Relaxed point defects in Si3P2S3 (Fm-3m)

Each is one defect in a periodic cell, named by the atoms that it adds and removes. Nearby atoms may have rearranged, and its site needn't be the most stable one. Unless it was free, the lattice is the bulk crystal's, which may come from another functional.

One P vacancy (P15S24Si24, charge +3), loosely relaxed in r2SCAN:
63
Lattice="-7.7235 -7.7235 0 7.7235 -7.7235 0 0 0 15.447" pbc="T T T"
S -4.981 -10.378 0.002
S 5.025 -10.38 0.014
Si 3.831 -11.595 1.227
Si -3.8 -11.538 1.328
P 2.312 -10.362 2.365
P -2.601 -5.353 2.351
P -2.409 -10.193 2.495
P 2.514 -5.181 2.47
S 4.89 -7.686 2.573
S 0.06 -2.747 2.578
S -0.065 -12.824 2.728
S -4.986 -7.794 2.687
Si 3.357 -8.789 3.384
Si -1.052 -4.279 3.376
Si 1.27 -11.653 3.892
Si -1.422 -11.623 3.899
Si -3.811 -9.15 3.884
Si -3.844 -6.456 3.874
Si 3.879 -6.231 3.891
Si 1.506 -3.78 3.888
S 2.589 -7.683 4.939
S 0.036 -5.036 4.95
S -2.649 -7.732 5.05
S -0.009 -10.485 5.094
P -5.351 -5.41 5.173
P -5.23 -10.14 5.325
P 5.267 -5.287 5.334
Si 3.861 -3.866 6.425
Si -4.309 -4.341 6.737
S -2.674 -10.414 7.729
S 2.614 -10.514 7.801
S -2.773 -5.131 7.829
S 2.695 -5.008 7.775
Si -3.836 -11.553 9.167
Si -3.826 -3.829 9.303
P -2.421 -12.951 10.199
P -5.235 -10.137 10.196
P 5.323 -10.119 10.196
P 2.48 -12.955 10.287
S 2.736 -7.679 10.414
S 0.034 -4.986 10.42
S 0.024 -10.375 10.456
S -2.665 -7.687 10.464
Si -1.363 -11.546 11.608
Si 1.376 -11.529 11.644
Si -3.838 -9.077 11.613
Si 3.893 -9.036 11.59
Si 3.895 -6.298 11.591
Si -1.322 -3.825 11.594
Si 1.418 -3.822 11.587
Si -3.821 -6.335 11.651
S 5.068 -7.679 12.749
S 0.039 -2.65 12.748
S 0.009 -12.696 12.796
S -4.994 -7.705 12.796
P -2.431 -10.145 13.005
P 2.493 -10.11 12.99
P -2.402 -5.215 12.999
P 2.479 -5.234 12.986
Si -3.837 -11.558 14.031
Si 3.89 -11.538 13.978
S 2.691 -12.749 15.339
S -2.665 -12.727 15.437

One P vacancy (P15S24Si24, charge +1), relaxed in r2SCAN:
63
Lattice="-7.7235 -7.7235 0 7.7235 -7.7235 0 0 0 15.447" pbc="T T T"
S 4.901 -5.126 0.065
S 2.593 -2.806 0.056
Si -3.864 -3.896 1.308
Si 3.736 -3.971 1.446
P -2.555 -10.277 2.469
P 2.499 -10.236 2.472
P -2.48 -5.225 2.493
P 2.335 -5.352 2.626
S -0.015 -12.772 2.7
S -5.047 -7.753 2.688
S 5.07 -7.765 2.792
S -0.116 -2.605 2.884
Si 1.347 -11.6 3.848
Si -3.868 -6.39 3.827
Si -1.418 -11.62 3.866
Si 3.916 -9.209 3.856
Si -3.904 -9.149 3.869
Si -1.569 -3.777 3.95
Si 3.864 -6.398 3.98
Si 1.276 -3.836 4.002
S -0.022 -10.436 5.001
S -2.715 -7.756 4.998
S 2.88 -7.907 5.192
P -5.209 -5.229 5.226
S -0.201 -4.833 5.229
P 5.267 -5.272 5.318
P 2.443 -2.451 5.329
Si -3.774 -3.843 6.227
Si 3.856 -3.862 6.378
S 2.935 -10.257 7.558
S -2.523 -4.87 7.604
S -2.698 -10.422 7.735
S 2.696 -5.031 7.744
Si -3.728 -3.745 9.026
Si -3.857 -11.583 9.129
P 2.539 -12.901 10.017
P -2.453 -12.974 10.191
P -5.251 -10.182 10.192
P -2.373 -2.381 10.171
S -0.03 -10.385 10.396
S -2.666 -7.754 10.392
S 2.725 -7.714 10.393
S 0.014 -5.005 10.393
Si 1.406 -11.561 11.471
Si -3.841 -6.317 11.467
Si -1.375 -11.573 11.586
Si -3.85 -9.1 11.585
Si 3.891 -9.083 11.559
Si 3.868 -6.332 11.578
Si 1.393 -3.86 11.578
Si -1.354 -3.839 11.559
S 0.068 -12.764 12.643
S -5.043 -7.655 12.641
S 5.026 -7.71 12.751
S 0.016 -2.705 12.753
P 2.475 -10.193 12.908
P -2.465 -5.256 12.905
P -2.49 -10.214 13.03
P 2.441 -5.285 12.967
Si -3.868 -3.876 13.988
Si 3.811 -3.908 14.099
S -5.025 -5.046 15.393
S -2.708 -2.723 15.4

One Si vacancy (P16S24Si23, charge -4), loosely relaxed in r2SCAN:
63
Lattice="-7.7235 -7.7235 0 7.7235 -7.7235 0 0 0 15.447" pbc="T T T"
S -4.989 -5.006 0.019
S 2.711 -2.738 0.018
Si -3.743 -11.555 1.46
Si 3.805 -11.472 1.488
S -0.361 -12.852 2.521
P -2.396 -10.171 2.508
P 2.36 -10.248 2.459
P 2.578 -5.265 2.482
P -2.498 -5.225 2.478
S 5.068 -7.79 2.747
S 0.056 -2.713 2.718
S -5.043 -7.676 2.753
Si 3.77 -9.229 3.75
Si -3.783 -9.043 3.822
Si -1.202 -11.583 3.881
Si 3.939 -6.409 3.91
Si -1.379 -3.868 3.861
Si 1.466 -3.864 3.858
Si -3.966 -6.22 3.957
S 2.676 -7.788 4.957
S -2.673 -7.647 4.984
S 0.06 -5.02 4.999
P -2.412 -13.005 5.238
P 2.334 -12.915 5.228
P -5.157 -10.185 5.242
P -2.503 -2.511 5.239
S -0.377 -10.321 5.256
Si -3.944 -3.977 6.217
Si -3.763 -11.622 6.274
S -2.643 -10.472 7.744
S 2.713 -10.445 7.694
S 2.695 -4.988 7.724
S -2.679 -5.028 7.766
Si 3.874 -11.571 9.045
Si 3.849 -3.848 9.077
P 2.473 -12.957 10.177
P 5.243 -10.185 10.198
P 5.233 -5.245 10.204
P 2.463 -2.464 10.204
S -0.002 -10.439 10.416
S -2.736 -7.729 10.385
S 2.716 -7.726 10.419
S 0.003 -4.98 10.391
Si -1.397 -11.58 11.586
Si 1.398 -11.585 11.583
Si -3.869 -9.108 11.58
Si 3.861 -9.123 11.6
Si -3.867 -6.323 11.557
Si 3.855 -6.335 11.591
Si -1.402 -3.858 11.577
Si 1.389 -3.859 11.586
S -0.004 -12.722 12.755
S -5.006 -7.709 12.751
S 4.993 -7.721 12.775
S -0.01 -2.734 12.772
P -2.473 -5.266 12.946
P -2.488 -10.192 12.97
P 2.486 -10.219 12.985
P 2.467 -5.251 12.974
Si -3.831 -3.883 14.108
Si 3.862 -3.872 14.102
S -2.617 -12.693 15.427
S -2.645 -2.713 15.379

One interstitial S atom (P16S25Si24, charge -2), loosely relaxed in r2SCAN:
65
Lattice="-7.7235 -7.7235 0 7.7235 -7.7235 0 0 0 15.447" pbc="T T T"
Si -3.787 -3.905 1.41
Si 3.857 -3.861 1.448
P 2.516 -10.219 2.434
P -2.405 -5.299 2.496
S 0.003 -12.749 2.638
P -2.536 -10.182 2.557
P 2.458 -5.173 2.597
S -4.954 -7.789 2.67
S 5.032 -7.717 2.703
S 0.036 -2.748 2.699
Si -1.402 -11.637 3.848
Si 1.396 -11.622 3.808
Si -3.835 -6.441 3.836
Si 3.882 -9.108 3.855
Si 3.915 -6.304 3.901
Si -1.305 -3.878 3.876
Si -4.053 -9.281 4.116
Si 1.526 -3.641 4.109
S 0.032 -10.45 4.961
S 2.721 -7.734 5.011
S -2.737 -7.773 5.074
S 0.051 -4.945 5.116
P -5.259 -5.303 5.193
P -2.465 -2.489 5.244
P -2.463 -12.946 5.315
P -5.807 -9.631 5.579
S 0.494 -0.628 5.941
Si -4.036 -11.318 6.018
Si -3.884 -3.897 6.251
S -2.765 -10.326 7.612
S 2.664 -4.911 7.579
S 2.664 -10.471 7.672
S -2.739 -5.057 7.686
Si -3.874 -11.539 8.921
Si 3.836 -11.606 9.042
P -2.486 -12.945 10.084
P -5.26 -10.178 10.123
P 5.237 -10.205 10.133
P 2.452 -12.987 10.172
S 0.007 -10.421 10.399
S -2.716 -7.728 10.39
S 2.702 -7.728 10.364
S 0.002 -5.01 10.357
Si -1.412 -11.588 11.521
Si -3.878 -9.129 11.54
Si 3.859 -9.107 11.534
Si 3.865 -6.311 11.495
Si -1.385 -3.866 11.524
Si 1.399 -3.851 11.513
Si 1.381 -11.585 11.566
Si -3.866 -6.345 11.557
S -0.026 -12.736 12.707
S -5.01 -7.732 12.728
S 5.025 -7.704 12.665
S -0.002 -2.707 12.685
P -2.479 -10.205 12.943
P -2.454 -5.259 12.933
P 2.467 -5.257 12.917
P 2.488 -10.197 12.961
Si -3.829 -3.87 14.06
Si 3.85 -3.875 14.064
S -4.96 -5.05 15.434
S 4.987 -5.036 15.444
S -2.641 -2.739 15.43
S 2.699 -2.724 15.435

One interstitial P atom (P17S24Si24, charge +1), loosely relaxed in r2SCAN:
65
Lattice="-7.7235 -7.7235 0 7.7235 -7.7235 0 0 0 15.447" pbc="T T T"
S 2.53 -2.665 0.031
Si -3.638 -3.88 1.371
Si 3.689 -3.884 1.353
P 1.091 -13.385 2.157
S -0.879 -13.198 2.243
P -2.542 -10.28 2.426
P 2.587 -10.304 2.434
P 2.321 -5.257 2.502
P -2.244 -5.248 2.498
S 4.863 -7.773 2.698
S -4.835 -7.723 2.728
S 0.034 -2.582 2.819
Si 1.689 -11.859 3.758
Si -1.569 -11.772 3.782
Si -3.767 -9.18 3.948
Si 3.806 -9.164 3.925
Si -3.585 -6.39 3.896
Si 3.687 -6.406 3.869
Si 1.39 -3.809 3.943
Si -1.33 -3.79 3.95
S 0.08 -10.882 4.77
S -2.457 -7.846 4.996
S 2.542 -7.818 5.011
S 0.023 -4.913 5.175
P -5.208 -10.172 5.335
P 5.252 -10.155 5.323
P -5.022 -5.394 5.301
P 5.13 -5.374 5.263
Si -3.806 -3.866 6.42
Si 3.871 -3.891 6.405
S -2.613 -10.473 7.716
S 2.625 -10.45 7.682
S 2.719 -5.015 7.807
S -2.688 -4.967 7.863
Si -3.82 -11.539 9.153
Si 3.782 -11.509 9.16
P -5.241 -10.101 10.141
P 2.384 -12.892 10.245
P 5.174 -10.071 10.18
P -2.452 -12.915 10.278
S -0.046 -4.89 10.297
S -2.741 -7.642 10.419
S 2.655 -7.645 10.459
S -0.035 -10.309 10.566
Si -1.411 -3.762 11.503
Si 1.336 -3.765 11.488
Si -3.9 -9.018 11.587
Si 3.82 -9.012 11.627
Si -3.897 -6.26 11.583
Si 3.811 -6.257 11.62
Si -1.421 -11.499 11.697
Si 1.35 -11.502 11.689
S -0.032 -2.584 12.646
S -5.065 -7.635 12.745
S 4.962 -7.631 12.803
S -0.031 -12.636 12.878
P -2.429 -5.192 12.922
P 2.336 -5.169 12.927
P -2.567 -10.1 13.042
P 2.474 -10.11 13.066
Si -3.759 -3.765 14.021
Si 3.685 -3.764 14.027
S -4.817 -5.047 15.439
S 4.791 -5.03 15.366
S -2.534 -2.69 15.43

One interstitial P atom (P17S24Si24, charge +3), loosely relaxed in r2SCAN:
65
Lattice="-7.7235 -7.7235 0 7.7235 -7.7235 0 0 0 15.447" pbc="T T T"
Si 4.013 -11.406 1.348
Si 3.79 -4.033 1.352
P -2.543 -10.243 2.303
S -0.025 -12.632 2.453
P 2.558 -10.09 2.482
S -5.002 -7.748 2.488
P 2.498 -5.425 2.605
P -2.481 -5.143 2.584
S 0.041 -2.761 2.881
S 5.2 -7.819 3.016
Si -1.39 -11.54 3.713
Si 1.326 -11.54 3.683
Si -3.888 -9.135 3.71
Si -3.953 -6.4 3.751
Si 3.849 -9.107 4.016
Si 3.989 -6.341 4.042
Si -1.224 -3.983 4.026
Si 1.489 -3.951 3.983
S 0.003 -10.333 4.838
S -2.741 -7.731 4.886
P 2.17 -13.152 5.049
P -5.188 -10.157 5.242
S 0.101 -5.1 5.208
P -2.306 -12.881 5.282
S 2.835 -7.728 5.298
P -2.685 -2.754 5.49
Si -4.131 -4.3 6.248
Si -3.7 -11.45 6.327
P 4.556 -9.329 7.6
S 2.678 -10.489 7.665
S -2.56 -10.246 7.682
S -3.166 -5.528 7.694
S 2.873 -4.901 7.706
Si -3.696 -11.424 9.067
Si -4.11 -4.257 9.125
P -2.674 -2.693 9.855
P -2.314 -12.852 10.123
P -5.166 -10.1 10.137
S 2.8 -7.674 10.096
S 0.109 -5.019 10.142
P 2.188 -13.117 10.318
S 0 -10.311 10.544
S -2.701 -7.695 10.502
Si 3.839 -9.057 11.337
Si 3.956 -6.3 11.348
Si -1.232 -3.902 11.311
Si 1.481 -3.88 11.389
Si -3.924 -6.354 11.617
Si -1.386 -11.514 11.683
Si 1.332 -11.517 11.692
Si -3.863 -9.09 11.674
S 5.167 -7.775 12.375
S 0.029 -2.674 12.465
P 2.472 -5.359 12.776
P -2.451 -5.091 12.772
S -0.012 -12.612 12.926
P 2.566 -10.063 12.88
S -4.979 -7.694 12.886
P -2.541 -10.213 13.094
Si 4.021 -11.382 14.008
Si 3.781 -4.001 14.035
S 4.916 -5.209 15.403
S -4.83 -4.858 15.392
S 2.503 -2.986 15.436
S -2.524 -2.549 15.418

One interstitial P atom (P17S24Si24, charge -1), relaxed in r2SCAN:
65
Lattice="-7.7235 -7.7235 0 7.7235 -7.7235 0 0 0 15.447" pbc="T T T"
S -5.156 -10.269 0.009
S -4.967 -5.159 0.012
S -2.675 -2.822 0.046
Si -3.945 -11.464 1.357
Si -3.846 -4.01 1.447
S -0.666 -12.538 1.915
P 2.426 -5.198 2.426
P 2.44 -10.432 2.541
P -2.523 -10.104 2.454
S 4.882 -7.809 2.535
P -2.362 -5.299 2.555
S 0.072 -2.621 2.778
P 0.741 -13.757 2.908
S -4.843 -7.742 2.912
Si -1.459 -11.647 3.64
Si 3.818 -6.392 3.739
Si 3.792 -9.177 3.794
Si 1.565 -12.017 3.922
Si -1.334 -3.805 3.889
Si 1.435 -3.829 3.912
Si -3.724 -9.163 4.033
Si -3.644 -6.399 4.055
S 0.038 -10.775 4.879
S 2.619 -7.755 4.899
P 5.299 -5.383 5.081
S 0.032 -4.955 5.088
P 5.299 -10.086 5.227
S -2.461 -7.848 5.154
P -5.148 -10.27 5.37
P -4.981 -5.342 5.51
Si 3.988 -4.026 6.295
Si -3.717 -3.766 6.405
S -2.555 -10.605 7.692
S 2.743 -10.296 7.687
S 2.847 -5.197 7.715
S -2.544 -4.775 7.904
Si 3.911 -3.932 9.073
Si 3.838 -11.399 9.155
P -5.249 -10.189 10.036
P 2.414 -12.829 10.17
P 5.185 -10.014 10.288
S -2.787 -7.637 10.277
P 5.249 -5.254 10.302
S -0.085 -4.895 10.314
S -0.05 -10.334 10.512
S 2.624 -7.673 10.558
Si -3.92 -9.036 11.444
Si -3.905 -6.26 11.491
Si 1.325 -3.772 11.465
Si -1.436 -3.773 11.556
Si -1.437 -11.513 11.657
Si 1.344 -11.506 11.653
Si 3.793 -9.033 11.744
Si 3.792 -6.267 11.686
S -5.109 -7.661 12.59
S -0.02 -2.606 12.67
S -0.043 -12.648 12.832
P -2.597 -10.07 12.936
S 4.889 -7.627 12.936
P -2.478 -5.242 12.907
P 2.323 -5.122 12.935
P 2.435 -10.187 13.108
Si 3.658 -3.681 14.014
Si -3.86 -3.917 14.101
S 4.817 -4.895 15.312

One interstitial P atom (P17S24Si24, charge -3), loosely relaxed in r2SCAN:
65
Lattice="-7.7235 -7.7235 0 7.7235 -7.7235 0 0 0 15.447" pbc="T T T"
S 5.031 -10.368 0.018
S 4.902 -5.109 0.01
S 2.659 -2.744 0.011
S -4.908 -5.028 0.085
Si 3.754 -3.935 1.449
Si -3.793 -3.802 1.505
P -2.51 -10.284 2.461
S -4.838 -7.727 2.548
S 0.345 -2.448 2.472
S -0.019 -12.765 2.6
P 2.518 -10.194 2.594
S 4.718 -7.683 2.56
P 2.323 -5.233 2.573
P -2.354 -5.073 2.637
Si -1.4 -11.683 3.822
Si 1.389 -11.698 3.846
Si -3.839 -9.104 3.843
Si -3.823 -6.301 3.83
Si 3.726 -6.401 3.875
Si 1.299 -3.701 3.872
P -0.041 -1.003 4.025
Si 3.99 -9.219 4.11
Si -1.911 -4.044 4.647
S -0.025 -10.531 4.995
S -2.644 -7.709 4.964
P -1.699 -1.884 5.023
S 0.028 -4.891 5.133
S 2.743 -7.781 5.178
P -5.308 -5.379 5.23
P 5.227 -5.338 5.215
P -5.247 -10.1 5.283
Si 3.866 -11.515 6.045
Si -3.817 -11.556 6.251
S -2.645 -10.434 7.709
S 2.711 -4.96 7.694
S -2.774 -4.888 7.65
S 2.566 -10.375 7.851
Si -3.838 -11.562 9.066
Si 3.776 -11.528 9.053
P -5.216 -10.154 10.189
P 5.202 -10.176 10.188
P -5.23 -5.276 10.21
P 5.222 -5.257 10.202
S 0.004 -10.487 10.427
S 2.668 -7.741 10.424
S -0.015 -4.946 10.372
S -2.66 -7.715 10.471
Si -1.398 -11.62 11.608
Si 1.397 -11.629 11.588
Si -3.832 -9.101 11.619
Si 3.825 -9.127 11.587
Si -3.836 -6.313 11.608
Si 3.81 -6.331 11.579
Si -1.41 -3.807 11.557
Si 1.374 -3.816 11.55
S -0.006 -2.649 12.71
S -0.023 -12.77 12.771
S -4.964 -7.713 12.801
S 4.946 -7.694 12.771
P 2.42 -5.225 12.943
P -2.476 -10.23 13.005
P 2.456 -10.228 12.998
P -2.432 -5.218 12.991
Si 3.827 -3.889 14.082
Si -3.832 -3.841 14.121

One interstitial P atom (P17S24Si24, charge +2, atomic moments summing to 0.5 μB), relaxed in r2SCAN:
65
Lattice="-7.7235 -7.7235 0 7.7235 -7.7235 0 0 0 15.447" pbc="T T T"
Si 3.856 -11.561 1.331
Si 3.845 -3.863 1.338
P -2.485 -10.183 2.428
P 2.349 -10.228 2.372
P 2.439 -5.247 2.459
S -0.079 -12.768 2.628
S -5.007 -7.74 2.642
P -2.536 -5.191 2.561
S 4.966 -7.757 2.721
S -0.002 -2.656 2.756
Si 3.638 -9.055 3.736
Si -1.438 -11.596 3.815
Si 1.282 -11.616 3.794
Si -3.861 -9.118 3.84
Si -3.921 -6.389 3.879
Si 3.832 -6.308 3.867
Si -1.295 -3.88 3.877
Si 1.423 -3.837 3.888
S -0.039 -10.439 4.984
S -2.725 -7.723 5.03
S 2.594 -7.697 4.993
S 0.021 -4.974 5.099
P 2.244 -13.119 5.211
P 4.932 -10.354 5.162
P 5.252 -5.264 5.25
P -5.242 -10.168 5.273
Si -3.842 -11.572 6.348
Si -4.019 -4.156 6.274
P 4.916 -9.204 7.094
S 3.033 -10.236 7.648
S -2.679 -10.399 7.702
S -2.805 -5.194 7.672
S 2.746 -5.041 7.715
Si -3.816 -11.582 9.095
Si -3.742 -3.947 9.179
P -2.357 -12.936 10.138
P 2.416 -12.92 10.137
P -2.324 -2.557 10.173
P 2.454 -2.52 10.162
S 2.884 -7.761 10.314
S 0.033 -10.303 10.432
S -2.764 -7.74 10.351
S 0.066 -5.163 10.41
Si 3.993 -9.121 11.542
Si -3.903 -6.361 11.52
Si 4.013 -6.358 11.515
Si -1.352 -11.505 11.564
Si 1.402 -11.483 11.576
Si -3.906 -9.117 11.551
Si -1.284 -4.003 11.583
Si 1.451 -3.973 11.554
S 5.206 -7.752 12.641
S 0.041 -12.644 12.744
S -5.105 -7.711 12.658
S 0.064 -2.85 12.762
P 2.571 -10.147 12.95
P 2.567 -5.357 12.925
P -2.478 -5.334 12.936
P -2.486 -10.156 12.964
Si -3.807 -3.878 14.023
Si 3.885 -3.895 14.023
S -2.681 -12.747 15.445
S -4.98 -5.038 15.41
S 2.663 -2.757 15.387
S -2.649 -2.723 15.433

One interstitial Si atom (P16S24Si25, charge +2), relaxed in r2SCAN:
65
Lattice="-7.7235 -7.7235 0 7.7235 -7.7235 0 0 0 15.447" pbc="T T T"
S 2.735 -12.7 0.011
Si 3.865 -11.498 1.407
Si 3.848 -3.859 1.366
P -2.322 -10.305 2.407
P -2.321 -5.06 2.439
P 2.373 -10.247 2.531
P 2.341 -5.111 2.478
S -4.74 -7.648 2.598
S 4.802 -7.648 2.639
S 0.037 -2.401 2.74
S 0.079 -12.965 2.868
Si -3.624 -9.062 3.772
Si -3.601 -6.298 3.811
Si -1.34 -3.604 3.846
Si -1.347 -11.719 3.893
Si 3.694 -9.011 3.859
Si 3.692 -6.265 3.857
Si 1.417 -3.6 3.87
Si 1.427 -11.715 3.965
S -2.374 -7.698 4.87
S 2.5 -7.651 4.994
S 0.017 -10.603 5.132
S 0.018 -4.7 5.104
P -5.114 -9.976 5.211
P 5.233 -9.965 5.241
P -5.016 -5.329 5.31
P 5.16 -5.301 5.269
Si -3.852 -11.488 6.28
Si 3.958 -11.465 6.27
S 2.7 -10.484 7.73
S -2.632 -10.396 7.682
S 2.615 -4.847 7.682
S -2.439 -4.803 7.795
Si -0.804 -3.14 8.497
Si -3.845 -11.501 9.039
Si 3.766 -11.651 9.145
P -5.179 -10.023 10.12
P 5.211 -5.245 10.106
P 5.156 -10.267 10.246
P -5.236 -5.397 10.188
S -0.084 -4.757 10.208
S 0.009 -10.507 10.335
S 2.634 -7.679 10.329
S -2.56 -7.689 10.5
Si 1.366 -11.659 11.512
Si -1.386 -11.634 11.529
Si 3.775 -6.255 11.489
Si 1.428 -3.652 11.486
Si -3.767 -9.076 11.616
Si 3.756 -8.978 11.565
Si -3.776 -6.347 11.64
Si -1.428 -3.819 11.703
S 0 -12.813 12.678
S 4.906 -7.629 12.715
S -0.008 -2.565 12.669
S -4.917 -7.717 12.816
P 2.458 -10.237 12.884
P 2.341 -5.173 12.854
P -2.433 -10.258 12.967
P -2.414 -5.243 13.072
Si 3.801 -3.856 14.037
Si 3.872 -11.524 14.096
S -4.984 -10.353 15.425
S 4.938 -10.262 15.439
S 4.854 -5.132 15.387

One interstitial Si atom (P16S24Si25, charge +1, atomic moments summing to 0.4 μB), loosely relaxed in r2SCAN:
65
Lattice="-7.7235 -7.7235 0 7.7235 -7.7235 0 0 0 15.447" pbc="T T T"
S 2.739 -12.705 0.009
Si -3.849 -11.574 1.373
Si 3.868 -11.496 1.387
P -2.328 -10.28 2.421
P -2.33 -5.069 2.422
P 2.375 -10.237 2.497
P 2.363 -5.111 2.471
S -4.748 -7.675 2.562
S 4.813 -7.653 2.634
S 0.032 -12.937 2.784
S 0.03 -2.418 2.75
Si -3.648 -9.065 3.777
Si 3.702 -9.028 3.845
Si -3.633 -6.303 3.775
Si -1.353 -3.628 3.849
Si -1.359 -11.716 3.87
Si 1.409 -11.723 3.897
Si 3.706 -6.272 3.851
Si 1.415 -3.621 3.868
S -2.416 -7.685 4.873
S 2.517 -7.658 4.985
S 0.023 -10.616 5.097
S 0.017 -4.733 5.081
P -5.123 -9.994 5.218
P 5.19 -10.012 5.232
P -5.078 -5.35 5.228
P 5.167 -5.296 5.26
Si 3.867 -11.502 6.23
Si -3.845 -11.495 6.296
S 2.57 -10.544 7.635
S -2.622 -10.399 7.686
S 2.635 -4.856 7.693
S -2.51 -4.781 7.786
Si -0.892 -3.172 8.564
Si 3.724 -11.606 9.113
Si -3.835 -11.502 9.061
P 5.222 -5.246 10.127
P 5.124 -10.271 10.243
P -5.152 -10.035 10.158
P -5.243 -5.377 10.193
S -0.085 -4.701 10.25
S 0.017 -10.503 10.35
S 2.614 -7.659 10.374
S -2.537 -7.66 10.501
Si 1.374 -11.659 11.533
Si -1.376 -11.628 11.544
Si 3.798 -6.268 11.521
Si -3.745 -9.057 11.617
Si 3.752 -9.002 11.567
Si -3.752 -6.306 11.621
Si 1.486 -3.654 11.566
Si -1.4 -3.75 11.713
S -0.003 -12.813 12.695
S 4.931 -7.661 12.715
S -4.893 -7.694 12.802
S 0.082 -2.584 12.763
P 2.432 -10.226 12.92
P 2.414 -5.174 12.909
P -2.404 -10.233 12.974
P -2.403 -5.209 13.063
Si -3.863 -11.579 14.051
Si 3.873 -11.524 14.08
S -4.958 -10.362 15.429
S 4.947 -10.263 15.431
S 4.942 -5.093 15.43

S in place of one Si atom (P16S25Si23, charge +1, atomic moments summing to 0.6 μB), loosely relaxed in r2SCAN:
64
Lattice="-7.7235 -7.7235 0 7.7235 -7.7235 0 0 0 15.447" pbc="T T T"
S -2.683 -12.76 0
Si -3.761 -3.941 1.294
Si -3.85 -11.591 1.362
P 2.602 -10.227 2.403
P -2.366 -5.272 2.412
P 2.442 -5.24 2.43
P -2.476 -10.192 2.486
S 5.022 -7.685 2.641
S -5.012 -7.701 2.666
S 0.022 -2.683 2.66
S 0.172 -12.455 3.029
Si 3.955 -9.087 3.843
Si -3.804 -6.328 3.756
Si 3.803 -6.348 3.816
Si -1.335 -3.849 3.831
Si 1.398 -3.837 3.84
Si -3.867 -9.088 3.869
S 1.665 -11.411 3.967
Si -1.531 -11.472 4.075
S 2.666 -7.789 4.948
S -2.729 -7.665 5.018
S 0.026 -5.006 5.01
P -5.137 -5.216 5.21
P -2.379 -2.431 5.238
P -5.272 -10.17 5.257
P 5.158 -5.33 5.295
S -0.868 -10.169 5.551
Si 3.786 -3.888 6.36
Si -3.755 -3.809 6.352
S -2.754 -10.464 7.739
S 2.735 -10.424 7.689
S -2.676 -5.043 7.707
S 2.623 -5.039 7.752
Si -3.858 -3.883 9.1
Si 3.831 -3.943 9.15
P -5.252 -5.294 10.152
P 5.25 -5.323 10.195
P -2.469 -2.476 10.167
P 2.476 -2.486 10.191
S -0.013 -10.478 10.381
S -2.677 -7.753 10.401
S 2.68 -7.744 10.425
S 0.013 -5.029 10.401
Si 1.372 -11.632 11.545
Si -1.384 -11.628 11.566
Si -3.836 -9.129 11.573
Si 3.847 -9.133 11.568
Si -3.844 -6.368 11.551
Si 3.846 -6.379 11.601
Si -1.372 -3.868 11.554
Si 1.384 -3.878 11.585
S 0.003 -12.797 12.714
S -5 -7.741 12.725
S -0.002 -2.707 12.728
S 4.999 -7.77 12.759
P 2.441 -10.23 12.944
P -2.452 -5.272 12.941
P -2.44 -10.216 12.966
P 2.462 -5.272 12.991
Si -3.843 -11.6 14.046
Si -3.865 -3.886 13.999
S -4.993 -10.418 15.43
S 5.014 -10.411 15.382
S -4.97 -5.087 15.416

Si in place of one S atom (P16S23Si25, charge -1, atomic moments summing to 0.3 μB), relaxed in r2SCAN:
64
Lattice="-7.7235 -7.7235 0 7.7235 -7.7235 0 0 0 15.447" pbc="T T T"
S 2.674 -2.716 0.002
Si -3.849 -11.568 1.405
Si 3.86 -11.565 1.398
Si -0.004 -12.994 2.391
P -2.483 -10.176 2.478
P 2.495 -10.173 2.471
P -2.49 -5.272 2.47
P 2.497 -5.277 2.471
S -5.072 -7.71 2.739
S 0.003 -2.738 2.679
S 5.084 -7.704 2.753
Si -1.336 -11.657 3.778
Si 1.336 -11.651 3.765
Si -3.875 -9.11 3.852
Si 3.881 -9.109 3.854
Si -3.892 -6.338 3.892
Si 3.896 -6.336 3.902
Si -1.385 -3.885 3.853
Si 1.393 -3.884 3.852
S 0.004 -10.442 4.968
S -2.709 -7.734 5.02
S 2.71 -7.736 5.02
S 0.006 -5.054 5.002
P -2.468 -12.951 5.28
P 2.468 -12.95 5.261
P -2.445 -2.479 5.253
P 2.444 -2.472 5.252
Si -3.852 -3.87 6.325
Si 3.848 -3.863 6.328
S -2.729 -10.402 7.726
S 2.722 -10.412 7.722
S -2.679 -5.009 7.749
S 2.668 -4.996 7.75
Si -3.878 -11.562 9.104
Si 3.872 -11.569 9.101
P -2.474 -12.957 10.19
P 2.467 -12.962 10.191
P -5.268 -10.174 10.21
P 5.263 -10.178 10.202
S -0.001 -10.414 10.428
S -2.717 -7.718 10.418
S 2.713 -7.716 10.419
S 0.002 -5.005 10.42
Si -1.388 -11.57 11.592
Si 1.386 -11.572 11.592
Si -3.867 -9.096 11.597
Si 3.865 -9.097 11.592
Si -3.864 -6.327 11.583
Si 3.862 -6.326 11.584
Si -1.383 -3.856 11.59
Si 1.382 -3.856 11.597
S -0.001 -12.729 12.755
S -5.017 -7.704 12.761
S 5.016 -7.707 12.756
S -0.003 -2.709 12.77
P -2.476 -10.182 12.989
P 2.477 -10.184 12.987
P -2.46 -5.257 12.974
P 2.462 -5.257 12.983
Si -3.844 -3.858 14.073
Si 3.85 -3.858 14.077
S -2.688 -12.721 15.441
S 2.701 -12.725 15.439
S -2.667 -2.713 15.44
